Computed properties of Ta3NbPd8 (Immm)

This crystal was derived from TaPd2 (I4/mmm; itself a constructed crystal) by replacing 25% of the Ta by Nb in an ordered pattern.

The geometry is from r2SCAN (our DFT code, 500 eV cutoff) under symmetry constraints. Values from PBEsol (our DFT code) and the machine-learned potential PET-OMAD-S follow a separate relaxation.

Computing times, on virtual CPUs of a shared AMD EPYC server
Method | k-points | One run
r2SCAN (our DFT code) | 8×8×8 | 84 s on 2 CPUs
PBEsol (our DFT code) | 8×8×8 | 2.2 min on 1 CPU
MS-B86bl (VASP) | 8×8×8 | not given
r2SCAN+SOC (our DFT code) | 8×8×8 | 74 s on 8 CPUs
PET-OMAD-S | n/a | under 1 s on 1 CPU
One run is the wall time to compute the 12-atom cell from scratch, at fixed geometry with those k-points, plus any analysis of its bands, orbitals and charges, which differs between methods.

The density of states is a broadened average over interpolated bands, and can be 20% or more from the value at the Fermi level itself.

Property | r2SCAN | PBEsol | PET-OMAD-S
Formation energy (eV/atom) | −0.439 | −0.448 | −0.460
Volume per atom (Å³) | 15.81 | 15.54 | 15.51
Bulk modulus (GPa) | 221 | 228 | n/a
Density of states within 0.4 eV of E_F (states/eV per atom) | 0.51 | 0.57 | n/a
Shear modulus (GPa) | 59 | 49 | n/a
Debye temperature from elasticity (K) | 286 | 260 | n/a

It has no band gap in r2SCAN, and the states at the Fermi level are mainly Ta d and Pd d.

At 0 K, PBEsol finds a vibration that is very soft or unstable.

data_Ta3NbPd8
_symmetry_space_group_name_H-M 'Immm'
_symmetry_Int_Tables_number 71
_cell_length_a 4.748
_cell_length_b 8.418
_cell_length_c 9.496
_cell_angle_alpha 90
_cell_angle_beta 90
_cell_angle_gamma 90
loop_
_atom_site_label
_atom_site_fract_x
_atom_site_fract_y
_atom_site_fract_z
Pd1 0 0.1629 0.2511
Pd2 0 0.3375 0
Pd3 0.5 0.1627 0
Nb1 0 0 0
Ta1 0 0.5 0.2497
Ta2 0 0 0.5